Relaxed point defects in Nb2MnFeSi2 (P21/m)

Each is one defect in a periodic cell, named by the atoms that it adds and removes. Nearby atoms may have rearranged, and its site needn't be the most stable one. Unless it was free, the lattice is the bulk crystal's, which may come from another functional.

One Nb vacancy (Fe8Mn8Nb15Si16, net moment 1.7 μB), relaxed in r2SCAN:
47
Lattice="6.3529 -7.0401 0.0085 -6.3529 -7.0401 -0.0085 -6.3384 0 -7.5369" pbc="T T T"
Mn -5.433 -13.162 -7.059
Mn -5.449 -9.653 -7.055
Mn -5.44 -6.144 -7.06
Mn -5.422 -2.672 -7.069
Si -1.436 -6.251 -6.663
Si -7.783 -2.526 -6.66
Si -7.829 -9.668 -6.555
Si -7.824 -6.142 -6.543
Nb -9.739 -7.907 -6.281
Nb -3.335 -4.438 -6.265
Nb -3.335 -11.391 -6.244
Nb -3.38 -7.915 -6.25
Nb -6.556 -11.449 -5.073
Nb -0.185 -7.904 -5.054
Nb -6.568 -4.364 -5.058
Nb -6.57 -7.91 -5.048
Si -4.637 -13.181 -4.757
Si -4.635 -2.649 -4.761
Si -4.668 -9.658 -4.742
Si -4.671 -6.146 -4.745
Fe -2.294 -9.669 -4.264
Fe -2.291 -6.133 -4.263
Fe -8.654 -6.152 -4.213
Fe -2.288 -2.63 -4.239
Fe -4.021 -11.422 -3.31
Fe -4.021 -7.895 -3.301
Fe 2.345 -7.912 -3.309
Fe -4.022 -4.406 -3.295
Si -1.687 -11.427 -2.775
Si -1.666 -7.902 -2.808
Si -1.657 -4.398 -2.794
Si -1.662 -0.865 -2.733
Nb 0.236 -9.662 -2.498
Nb -6.122 -6.135 -2.476
Nb 0.248 -6.15 -2.507
Nb 0.226 -2.627 -2.465
Nb -2.934 -9.648 -1.276
Mn 3.435 -6.162 -1.271
Nb -2.93 -6.147 -1.268
Nb -2.945 -2.644 -1.297
Si 1.52 -11.407 -0.985
Si -4.867 -7.904 -0.996
Si 1.563 -7.88 -1.001
Si 1.564 -4.434 -1.012
Mn -0.869 -11.427 -0.501
Mn -0.855 -7.899 -0.489
Mn -0.852 -4.392 -0.485

One Mn vacancy (Fe8Mn7Nb16Si16, net moment 1.9 μB), relaxed in r2SCAN:
47
Lattice="6.3529 -7.0401 0.0085 -6.3529 -7.0401 -0.0085 -6.3384 0 -7.5369" pbc="T T T"
Mn -5.458 -9.689 -7.062
Mn -5.459 -6.16 -7.065
Mn -5.458 -2.631 -7.062
Si -7.843 -9.662 -6.563
Si -7.842 -6.16 -6.562
Si -7.843 -2.658 -6.563
Si -1.469 -6.16 -6.539
Nb -3.381 -11.438 -6.253
Nb -9.734 -7.923 -6.262
Nb -3.394 -7.921 -6.275
Nb -3.394 -4.4 -6.275
Nb -6.572 -11.43 -5.068
Nb -6.566 -7.919 -5.053
Nb -0.219 -7.931 -5.059
Nb -6.566 -4.402 -5.053
Si -4.686 -13.2 -4.822
Si -4.665 -9.673 -4.754
Si -4.658 -6.16 -4.75
Si -4.665 -2.647 -4.754
Fe -2.308 -9.678 -4.252
Fe -2.308 -2.642 -4.252
Fe -8.675 -6.16 -4.248
Fe -2.311 -6.16 -4.235
Fe -4.042 -11.452 -3.316
Fe -4.03 -7.929 -3.29
Fe 2.31 -7.908 -3.307
Fe -4.03 -4.391 -3.29
Si -1.696 -11.434 -2.793
Si -1.665 -7.924 -2.803
Si -1.665 -4.396 -2.803
Si -1.696 -0.886 -2.793
Nb 0.228 -9.703 -2.486
Nb -6.14 -6.16 -2.515
Nb 0.231 -6.16 -2.498
Nb 0.228 -2.617 -2.486
Nb -2.989 -9.642 -1.293
Nb -2.947 -6.16 -1.286
Nb 3.41 -6.16 -1.255
Nb -2.989 -2.678 -1.293
Si 1.495 -7.928 -0.999
Si 1.495 -4.392 -0.999
Si 1.461 -11.544 -0.907
Si -4.892 -7.816 -0.915
Mn -0.896 -11.425 -0.488
Mn -0.874 -7.922 -0.499
Mn -0.874 -4.398 -0.499
Mn -0.896 -0.895 -0.488

One Fe vacancy (Fe7Mn8Nb16Si16, net moment 2.3 μB), relaxed in r2SCAN:
47
Lattice="6.3529 -7.0401 0.0085 -6.3529 -7.0401 -0.0085 -6.3384 0 -7.5369" pbc="T T T"
Mn -5.454 -9.686 -7.05
Mn -5.464 -6.16 -7.059
Mn -5.454 -2.634 -7.05
Mn -5.445 -13.2 -7.031
Si -7.829 -9.695 -6.546
Si -7.848 -6.16 -6.501
Si -1.474 -6.16 -6.549
Si -7.829 -2.625 -6.546
Nb -3.386 -7.915 -6.267
Nb -3.386 -4.405 -6.267
Nb -3.389 -11.426 -6.239
Nb -9.742 -7.935 -6.248
Nb -6.536 -7.93 -5.07
Nb -6.536 -4.391 -5.07
Nb -6.548 -11.457 -5.042
Nb -0.195 -7.903 -5.034
Si -4.574 -13.2 -4.688
Si -4.665 -9.658 -4.745
Si -4.665 -6.16 -4.741
Si -4.665 -2.662 -4.745
Fe -2.305 -9.677 -4.233
Fe -2.3 -6.16 -4.231
Fe -2.305 -2.643 -4.233
Fe -4.053 -11.364 -3.277
Fe 2.299 -7.996 -3.269
Fe -4.02 -7.92 -3.293
Fe -4.02 -4.4 -3.293
Si -1.73 -11.541 -2.895
Si -8.083 -7.819 -2.904
Si -1.669 -7.925 -2.783
Si -1.669 -4.395 -2.783
Nb 0.192 -9.718 -2.478
Nb -6.134 -6.16 -2.491
Nb 0.239 -6.16 -2.496
Nb 0.192 -2.602 -2.478
Nb -2.941 -9.697 -1.276
Nb -2.939 -6.16 -1.266
Nb 3.389 -6.16 -1.272
Nb -2.941 -2.623 -1.276
Si 1.511 -11.444 -0.977
Si -4.842 -7.916 -0.985
Si 1.485 -7.93 -0.989
Si 1.485 -4.39 -0.989
Mn -0.876 -11.439 -0.508
Mn -0.88 -7.918 -0.474
Mn -0.88 -4.402 -0.474
Mn -0.876 -0.881 -0.508

One Si vacancy (Fe8Mn8Nb16Si15, net moment 0.7 μB), relaxed in r2SCAN:
47
Lattice="6.3529 -7.0401 0.0085 -6.3529 -7.0401 -0.0085 -6.3384 0 -7.5369" pbc="T T T"
Mn -5.451 -6.16 -7.053
Mn -5.437 -13.2 -6.979
Mn -5.456 -9.683 -7.042
Mn -5.456 -2.637 -7.042
Si -7.837 -9.674 -6.526
Si -7.837 -6.16 -6.533
Si -1.47 -6.16 -6.522
Si -7.837 -2.647 -6.526
Nb -3.384 -7.922 -6.254
Nb -3.384 -4.399 -6.254
Nb -3.381 -11.454 -6.233
Nb -9.734 -7.906 -6.241
Nb -6.539 -11.458 -5.057
Nb -6.54 -7.921 -5.036
Nb -0.186 -7.902 -5.048
Nb -6.54 -4.399 -5.036
Si -4.644 -9.704 -4.732
Si -4.645 -6.16 -4.739
Si -4.644 -2.616 -4.732
Fe -8.717 -6.16 -4.257
Fe -2.3 -9.683 -4.224
Fe -2.29 -6.16 -4.235
Fe -2.3 -2.637 -4.224
Fe -4.076 -11.596 -3.374
Fe 2.277 -7.764 -3.365
Fe -4.021 -7.926 -3.295
Fe -4.021 -4.394 -3.295
Si -1.688 -11.447 -2.796
Si -1.664 -7.92 -2.792
Si -1.664 -4.4 -2.792
Si -1.688 -0.873 -2.796
Nb 0.233 -9.683 -2.487
Nb -6.118 -6.16 -2.497
Nb 0.25 -6.16 -2.519
Nb 0.233 -2.637 -2.487
Nb -2.938 -9.668 -1.258
Nb -2.94 -6.16 -1.269
Nb 3.416 -6.16 -1.252
Nb -2.938 -2.652 -1.258
Si 1.502 -11.451 -0.975
Si -4.851 -7.909 -0.984
Si 1.502 -7.921 -0.995
Si 1.502 -4.4 -0.995
Mn -0.883 -11.434 -0.481
Mn -0.879 -7.92 -0.477
Mn -0.879 -4.4 -0.477
Mn -0.883 -0.886 -0.481
